Relaxed surfaces of Al4Sb3As (P-43m)

Miller indices refer to the conventional cell with roughly a = 6.1 Å. A slab's termination, or an adsorbate's site, needn't be the most stable one. Unless it was free, the lattice is the bulk crystal's, which may come from another functional.

A (100) slab with O added as an adsorbate (16 Al, 4 As, 1 O and 12 Sb atoms), relaxed in r2SCAN+rVV10 with the first 22 atoms held:
33
Lattice="6.0352 0 0 0 12.0705 0 0 0 26.3505" pbc="T T F"
Sb 0.693 9.287 5.826
Sb 2.696 11.4 5.791
Al 4.776 10.444 7.376
Al 1.689 7.471 7.602
Al 1.755 0.851 7.688
Al 3.702 5.613 7.86
Sb 2.967 3.058 8.616
As 5.972 6.136 8.882
As 5.934 12.028 8.979
Sb 3.198 9.079 9.056
Al 1.369 4.573 10.235
Al 4.476 1.515 10.27
Al 1.487 10.626 10.382
Al 4.687 7.52 10.522
Sb 5.934 3.058 11.81
Sb 2.981 6.036 11.893
Sb 3.055 0.001 11.958
Sb 0.101 9.093 12.041
Al 1.348 1.485 13.329
Al 4.548 4.591 13.469
Al 1.559 7.55 13.581
Al 4.667 10.608 13.615
Sb 2.853 3.041 14.794
As 0.098 6.004 14.875
As 6.022 0.152 14.961
Sb 3.12 9.029 15.202
Al 2.025 11.328 15.976
Al 4.307 6.836 16.243
Al 4.294 1.485 16.377
Al 1.294 4.424 16.464
O 3.167 0.212 16.753
Sb 5.417 3.288 18.047
Sb 3.353 5.344 18.125

A (100) slab with S added as an adsorbate (16 Al, 4 As, 1 S and 12 Sb atoms), relaxed in r2SCAN+rVV10 with the first 22 atoms held:
33
Lattice="6.0352 0 0 0 12.0705 0 0 0 26.3505" pbc="T T F"
Sb 0.693 9.287 5.826
Sb 2.696 11.4 5.791
Al 4.776 10.444 7.376
Al 1.689 7.471 7.602
Al 1.755 0.851 7.688
Al 3.702 5.613 7.86
Sb 2.967 3.058 8.616
As 5.972 6.136 8.882
As 5.934 12.028 8.979
Sb 3.198 9.079 9.056
Al 1.369 4.573 10.235
Al 4.476 1.515 10.27
Al 1.487 10.626 10.382
Al 4.687 7.52 10.522
Sb 5.934 3.058 11.81
Sb 2.981 6.036 11.893
Sb 3.055 0.001 11.958
Sb 0.101 9.093 12.041
Al 1.348 1.485 13.329
Al 4.548 4.591 13.469
Al 1.559 7.55 13.581
Al 4.667 10.608 13.615
Sb 2.882 3.008 14.829
As 0.115 6.01 14.865
As 5.999 0.158 14.965
Sb 3.099 9.046 15.183
Al 1.918 11.266 16.086
Al 4.344 6.89 16.236
Al 4.427 1.592 16.45
Al 1.374 4.49 16.472
S 3.098 0.162 17.609
Sb 5.525 3.412 18.089
Sb 3.42 5.42 18.136

A (100) slab (16 Al, 4 As and 12 Sb atoms), relaxed in r2SCAN+rVV10 with the first 22 atoms held:
32
Lattice="6.0352 0 0 0 12.0705 0 0 0 26.3505" pbc="T T F"
Sb 0.693 9.287 5.826
Sb 2.696 11.4 5.791
Al 4.776 10.444 7.376
Al 1.689 7.471 7.602
Al 1.755 0.851 7.688
Al 3.702 5.613 7.86
Sb 2.967 3.058 8.616
As 5.972 6.136 8.882
As 5.934 12.028 8.979
Sb 3.198 9.079 9.056
Al 1.369 4.573 10.235
Al 4.476 1.515 10.27
Al 1.487 10.626 10.382
Al 4.687 7.52 10.522
Sb 5.934 3.058 11.81
Sb 2.981 6.036 11.893
Sb 3.055 0.001 11.958
Sb 0.101 9.093 12.041
Al 1.348 1.485 13.329
Al 4.548 4.591 13.469
Al 1.559 7.55 13.581
Al 4.667 10.608 13.615
Sb 2.842 3.042 14.793
As 0.098 5.993 14.872
As 0.063 0.101 14.969
Sb 3.071 9.09 15.235
Al 2.33 11.648 15.987
Al 4.282 6.884 16.174
Al 4.346 1.435 16.253
Al 1.26 4.407 16.467
Sb 5.347 3.252 18.024
Sb 3.333 5.36 18.063
